Relaxed structures from a DFT study of cyclo[CH2CH2CH2CH2CH2CH] adsorbed on Si-terminated C54-TiSi2(111)

They can include metastable forms and reference structures, such as a clean host or a free molecule. Learned potentials proposed many of the starting structures, and made any amorphous part.

A slab (C6H11Si48Ti24), relaxed in rev-vdW-DF2 with the first 30 atoms held:
89
Lattice="11.8869 0 0 -3.2621 11.4608 0 0 0 25" pbc="T T F"
Si 0.07 2.651 6
Si 6.014 2.651 6
Si 2.945 6.471 6
Si 8.889 6.471 6
Si -0.123 10.292 6
Si 5.82 10.292 6
Si 3.042 1.896 6.934
Si 8.986 1.896 6.934
Si -0.026 5.716 6.934
Si 5.917 5.716 6.934
Si 2.849 9.536 6.934
Si 8.792 9.536 6.934
Ti 5.072 0.384 7.256
Ti 11.016 0.384 7.256
Ti 2.004 4.204 7.256
Ti 7.947 4.204 7.256
Ti -1.065 8.024 7.256
Ti 4.879 8.024 7.256
Ti -0.968 3.448 8.19
Ti 4.975 3.448 8.19
Ti 1.907 7.269 8.19
Ti 7.85 7.269 8.19
Ti -1.162 11.089 8.19
Ti 4.782 11.089 8.19
Si 1.062 1.936 8.512
Si 7.005 1.936 8.512
Si 3.937 5.757 8.512
Si 9.88 5.757 8.512
Si 0.868 9.577 8.512
Si 6.812 9.577 8.512
Si 3.804 8.851 9.449
Si 4.001 1.21 9.46
Si 9.926 1.207 9.456
Si 0.933 5.025 9.462
Si 6.877 5.03 9.459
Si -2.137 8.853 9.462
Si 2.926 3.45 9.735
Si 8.867 3.454 9.737
Si -0.146 7.268 9.735
Si 5.798 7.269 9.725
Si 2.733 11.094 9.722
Si 8.663 11.093 9.736
Si -0.056 2.691 10.531
Si 5.903 2.702 10.547
Si 2.827 6.519 10.547
Si 8.768 6.526 10.549
Si -0.225 10.347 10.546
Si 5.683 10.346 10.586
Ti 2 1.184 11.131
Ti 7.94 1.181 11.118
Ti -1.074 5.003 11.128
Ti 4.872 5 11.13
Ti 1.816 8.832 11.126
Ti 7.736 8.839 11.148
Ti 4.963 0.423 11.907
Ti 10.852 0.412 11.929
Ti 1.879 4.267 11.9
Ti 7.805 4.271 11.903
Ti -1.197 8.078 11.903
Ti 4.735 8.073 11.873
Si -2.292 10.381 12.209
Si 3.829 2.732 12.257
Si 9.751 2.747 12.266
Si 0.762 6.57 12.259
Si 6.698 6.572 12.257
Si 3.759 10.392 12.255
Si 0.195 2.633 12.879
Si 6.164 2.592 12.909
Si 3.099 6.422 12.912
Si 9.035 6.417 12.911
Si 0.032 10.228 12.909
Si 6.055 10.06 13.096
H 11.407 0.253 14.404
H 8.931 1.152 14.69
H 8.282 9.299 14.964
C 6.167 9.836 15.031
H 5.81 8.798 15.165
H 4.203 10.734 15.363
C 7.607 9.959 15.537
C 8.096 11.403 15.479
C 8.987 0.783 15.732
H 0.509 0.024 15.843
C 5.226 10.797 15.774
H 10.789 1.94 16.109
C 10.432 0.903 16.223
H 8.323 1.432 16.326
H 7.648 9.608 16.587
H 5.156 10.465 16.829
H 10.476 0.672 17.304

A slab (C6H11Si48Ti24), relaxed in rev-vdW-DF2 with the first 30 atoms held:
89
Lattice="11.8869 0 0 -3.2621 11.4608 0 0 0 25" pbc="T T F"
Si 0.07 2.651 6
Si 6.014 2.651 6
Si 2.945 6.471 6
Si 8.889 6.471 6
Si -0.123 10.292 6
Si 5.82 10.292 6
Si 3.042 1.896 6.934
Si 8.986 1.896 6.934
Si -0.026 5.716 6.934
Si 5.917 5.716 6.934
Si 2.849 9.536 6.934
Si 8.792 9.536 6.934
Ti 5.072 0.384 7.256
Ti 11.016 0.384 7.256
Ti 2.004 4.204 7.256
Ti 7.947 4.204 7.256
Ti -1.065 8.024 7.256
Ti 4.879 8.024 7.256
Ti -0.968 3.448 8.19
Ti 4.975 3.448 8.19
Ti 1.907 7.269 8.19
Ti 7.85 7.269 8.19
Ti -1.162 11.089 8.19
Ti 4.782 11.089 8.19
Si 1.062 1.936 8.512
Si 7.005 1.936 8.512
Si 3.937 5.757 8.512
Si 9.88 5.757 8.512
Si 0.868 9.577 8.512
Si 6.812 9.577 8.512
Si 3.797 8.841 9.45
Si 3.997 1.208 9.46
Si 9.936 1.21 9.457
Si 0.93 5.023 9.459
Si 6.871 5.029 9.458
Si -2.134 8.851 9.458
Si 2.924 3.45 9.732
Si 8.862 3.452 9.731
Si -0.145 7.267 9.733
Si 5.792 7.272 9.727
Si 2.729 11.087 9.724
Si 8.667 11.089 9.733
Si -0.058 2.68 10.544
Si 5.888 2.7 10.543
Si 2.818 6.512 10.549
Si 8.773 6.516 10.546
Si -0.231 10.344 10.545
Si 5.703 10.363 10.571
Ti 1.988 1.177 11.125
Ti 7.927 1.189 11.112
Ti -1.074 4.998 11.122
Ti 4.867 4.999 11.127
Ti 1.808 8.825 11.125
Ti 7.736 8.825 11.116
Ti 4.948 0.432 11.902
Ti 10.886 0.439 11.915
Ti 1.868 4.264 11.896
Ti 7.805 4.264 11.899
Ti -1.198 8.077 11.899
Ti 4.743 8.069 11.898
Si 6.699 6.554 12.247
Si -2.304 10.374 12.222
Si 3.702 10.4 12.237
Si 3.817 2.737 12.26
Si 9.756 2.744 12.255
Si 0.758 6.568 12.26
Si 0.211 2.637 12.903
Si 6.154 2.602 12.902
Si 3.095 6.423 12.915
Si 9.033 6.419 12.911
Si 6.028 10.044 12.94
Si 0.028 10.224 12.907
H 10.812 0.307 14.074
C 6.777 11.015 14.427
H 8.472 1.062 14.591
H 8.31 9.479 14.731
C 9.01 0.351 15.24
C 7.566 10.038 15.323
H 4.99 11.113 15.641
H 6.864 9.289 15.737
H 0.383 0.017 16.043
H 10.372 1.861 15.971
C 9.694 1.095 16.394
C 8.248 10.796 16.468
H 8.939 1.636 16.986
H 8.788 10.084 17.114
C 10.496 0.141 17.284
H 6.538 10.904 17.785
H 11.007 0.703 18.081

A slab (C6H11Si48Ti24), relaxed in rev-vdW-DF2 with the first 30 atoms held:
89
Lattice="11.8869 0 0 -3.2621 11.4608 0 0 0 25" pbc="T T F"
Si 0.07 2.651 6
Si 6.014 2.651 6
Si 2.945 6.471 6
Si 8.889 6.471 6
Si -0.123 10.292 6
Si 5.82 10.292 6
Si 3.042 1.896 6.934
Si 8.986 1.896 6.934
Si -0.026 5.716 6.934
Si 5.917 5.716 6.934
Si 2.849 9.536 6.934
Si 8.792 9.536 6.934
Ti 5.072 0.384 7.256
Ti 11.016 0.384 7.256
Ti 2.004 4.204 7.256
Ti 7.947 4.204 7.256
Ti -1.065 8.024 7.256
Ti 4.879 8.024 7.256
Ti -0.968 3.448 8.19
Ti 4.975 3.448 8.19
Ti 1.907 7.269 8.19
Ti 7.85 7.269 8.19
Ti -1.162 11.089 8.19
Ti 4.782 11.089 8.19
Si 1.062 1.936 8.512
Si 7.005 1.936 8.512
Si 3.937 5.757 8.512
Si 9.88 5.757 8.512
Si 0.868 9.577 8.512
Si 6.812 9.577 8.512
Si 4.002 1.206 9.462
Si 9.944 1.21 9.46
Si 0.933 5.031 9.462
Si 6.872 5.029 9.453
Si -2.149 8.848 9.455
Si 3.807 8.85 9.461
Si 2.923 3.448 9.736
Si 8.868 3.452 9.731
Si -0.146 7.268 9.736
Si 5.801 7.273 9.721
Si 2.732 11.091 9.738
Si 8.673 11.094 9.736
Si -0.051 2.708 10.547
Si 5.895 2.699 10.545
Si 2.834 6.519 10.542
Si -0.246 10.336 10.539
Si 5.71 10.343 10.547
Si 8.756 6.524 10.585
Ti 1.994 1.185 11.127
Ti 7.941 1.18 11.134
Ti -1.08 5.019 11.148
Ti 4.881 5.012 11.13
Ti 1.805 8.819 11.128
Ti 7.749 8.822 11.117
Ti 4.936 0.44 11.906
Ti 10.876 0.451 11.904
Ti 1.865 4.265 11.902
Ti 7.811 4.261 11.883
Ti -1.23 8.066 11.89
Ti 4.768 8.065 11.904
Si 6.826 6.574 12.243
Si 3.824 2.752 12.263
Si 9.764 2.753 12.267
Si 0.745 6.567 12.267
Si -2.324 10.385 12.264
Si 3.633 10.373 12.257
Si 0.215 2.595 12.908
Si 6.161 2.606 12.908
Si 3.083 6.426 12.901
Si 0.009 10.233 12.896
Si 5.97 10.232 12.909
Si 9.127 6.278 13.104
H 8.603 8.807 14.806
H 10.245 5.346 14.998
C 9.46 6.131 15.011
H 6.744 6.974 15.025
H -1.008 7.793 15.025
H 7.801 4.742 15.31
C -1.851 7.413 15.632
C 8.247 5.623 15.805
C 8.967 8.494 15.804
C 7.189 6.712 16.005
H -2.481 9.391 16.271
H 6.363 6.325 16.623
H -1.428 7.165 16.625
C 7.785 7.977 16.628
H 7.012 8.758 16.718
H 8.599 5.279 16.797
H 8.129 7.752 17.655

A slab (C6H11Si48Ti24), relaxed in rev-vdW-DF2 with the first 30 atoms held:
89
Lattice="11.8869 0 0 -3.2621 11.4608 0 0 0 25" pbc="T T F"
Si 0.07 2.651 6
Si 6.014 2.651 6
Si 2.945 6.471 6
Si 8.889 6.471 6
Si -0.123 10.292 6
Si 5.82 10.292 6
Si 3.042 1.896 6.934
Si 8.986 1.896 6.934
Si -0.026 5.716 6.934
Si 5.917 5.716 6.934
Si 2.849 9.536 6.934
Si 8.792 9.536 6.934
Ti 5.072 0.384 7.256
Ti 11.016 0.384 7.256
Ti 2.004 4.204 7.256
Ti 7.947 4.204 7.256
Ti -1.065 8.024 7.256
Ti 4.879 8.024 7.256
Ti -0.968 3.448 8.19
Ti 4.975 3.448 8.19
Ti 1.907 7.269 8.19
Ti 7.85 7.269 8.19
Ti -1.162 11.089 8.19
Ti 4.782 11.089 8.19
Si 1.062 1.936 8.512
Si 7.005 1.936 8.512
Si 3.937 5.757 8.512
Si 9.88 5.757 8.512
Si 0.868 9.577 8.512
Si 6.812 9.577 8.512
Si 3.797 8.842 9.449
Si 3.997 1.208 9.46
Si 9.936 1.21 9.458
Si 0.93 5.024 9.459
Si 6.871 5.029 9.458
Si -2.135 8.852 9.459
Si 2.924 3.45 9.732
Si 8.862 3.452 9.732
Si -0.145 7.268 9.733
Si 5.792 7.272 9.726
Si 2.728 11.088 9.723
Si 8.668 11.09 9.735
Si -0.058 2.681 10.544
Si 5.889 2.7 10.543
Si 2.819 6.512 10.549
Si 8.773 6.516 10.547
Si -0.232 10.344 10.544
Si 5.702 10.363 10.569
Ti 1.989 1.178 11.125
Ti 7.928 1.189 11.113
Ti -1.073 4.998 11.122
Ti 4.867 4.999 11.128
Ti 1.808 8.826 11.124
Ti 7.735 8.827 11.12
Ti 4.949 0.432 11.902
Ti 10.885 0.44 11.919
Ti 1.868 4.265 11.897
Ti 7.804 4.265 11.9
Ti -1.198 8.077 11.9
Ti 4.745 8.071 11.895
Si 6.699 6.555 12.246
Si -2.304 10.376 12.224
Si 3.706 10.4 12.229
Si 3.818 2.737 12.26
Si 9.755 2.745 12.254
Si 0.759 6.569 12.26
Si 0.212 2.638 12.903
Si 6.155 2.602 12.903
Si 3.097 6.426 12.916
Si 9.032 6.421 12.912
Si 6.03 10.05 12.945
Si 0.029 10.224 12.905
H 10.787 0.322 14.069
C 6.772 11.023 14.446
H 8.382 0.981 14.59
H 8.284 9.464 14.732
C 8.985 0.34 15.255
C 7.577 10.055 15.338
H 6.123 8.456 15.443
H 4.202 10.263 15.369
H 9.519 1.02 15.947
H 8.189 10.661 16.035
C 6.656 9.13 16.14
C 4.819 10.864 16.063
H 7.379 0.001 16.666
H 7.262 8.486 16.796
C 5.635 9.926 16.957
H 4.966 9.241 17.501
H 6.168 10.522 17.72

A slab (C6H11Si48Ti24), relaxed in rev-vdW-DF2 with the first 30 atoms held:
89
Lattice="11.8869 0 0 -3.2621 11.4608 0 0 0 25" pbc="T T F"
Si 0.07 2.651 6
Si 6.014 2.651 6
Si 2.945 6.471 6
Si 8.889 6.471 6
Si -0.123 10.292 6
Si 5.82 10.292 6
Si 3.042 1.896 6.934
Si 8.986 1.896 6.934
Si -0.026 5.716 6.934
Si 5.917 5.716 6.934
Si 2.849 9.536 6.934
Si 8.792 9.536 6.934
Ti 5.072 0.384 7.256
Ti 11.016 0.384 7.256
Ti 2.004 4.204 7.256
Ti 7.947 4.204 7.256
Ti -1.065 8.024 7.256
Ti 4.879 8.024 7.256
Ti -0.968 3.448 8.19
Ti 4.975 3.448 8.19
Ti 1.907 7.269 8.19
Ti 7.85 7.269 8.19
Ti -1.162 11.089 8.19
Ti 4.782 11.089 8.19
Si 1.062 1.936 8.512
Si 7.005 1.936 8.512
Si 3.937 5.757 8.512
Si 9.88 5.757 8.512
Si 0.868 9.577 8.512
Si 6.812 9.577 8.512
Si 4.001 1.21 9.459
Si 9.931 1.209 9.457
Si 0.933 5.028 9.461
Si 6.876 5.031 9.46
Si -2.137 8.852 9.463
Si 3.801 8.851 9.452
Si 2.925 3.451 9.737
Si 8.867 3.454 9.739
Si -0.146 7.269 9.735
Si 5.795 7.272 9.728
Si 2.732 11.094 9.724
Si 8.673 11.089 9.73
Si -0.051 2.697 10.538
Si 5.904 2.7 10.547
Si 2.827 6.518 10.545
Si 8.77 6.533 10.548
Si -0.233 10.342 10.545
Si 5.687 10.342 10.582
Ti 1.998 1.181 11.122
Ti 7.946 1.177 11.133
Ti -1.074 5.005 11.127
Ti 4.872 4.999 11.134
Ti 1.81 8.829 11.123
Ti 7.735 8.846 11.161
Ti 4.951 0.428 11.906
Ti 10.866 0.431 11.88
Ti 1.866 4.263 11.904
Ti 7.811 4.267 11.905
Ti -1.201 8.083 11.901
Ti 4.749 8.088 11.888
Si 6.707 6.568 12.239
Si -2.309 10.392 12.249
Si 3.72 10.389 12.238
Si 3.821 2.736 12.258
Si 9.757 2.738 12.277
Si 0.756 6.571 12.264
Si 0.207 2.595 12.896
Si 6.154 2.599 12.907
Si 3.094 6.431 12.907
Si 9.041 6.407 12.91
Si 0.023 10.234 12.907
Si 6.015 10.16 13.097
H 8.365 8.937 14.686
H 6.09 7.641 14.916
C 6.026 10.475 15.023
H 8.013 11.387 15.006
H 5.483 11.439 15.068
H 4.245 9.25 15.348
C 7.435 10.66 15.606
C 8.188 9.332 15.705
C 5.236 9.415 15.807
C 5.997 8.093 15.923
H 9.184 9.493 16.151
H 7.942 7.339 16.536
H 5.421 7.377 16.531
C 7.397 8.297 16.509
H 7.341 11.099 16.619
H 5.045 9.812 16.824
H 7.308 8.64 17.557
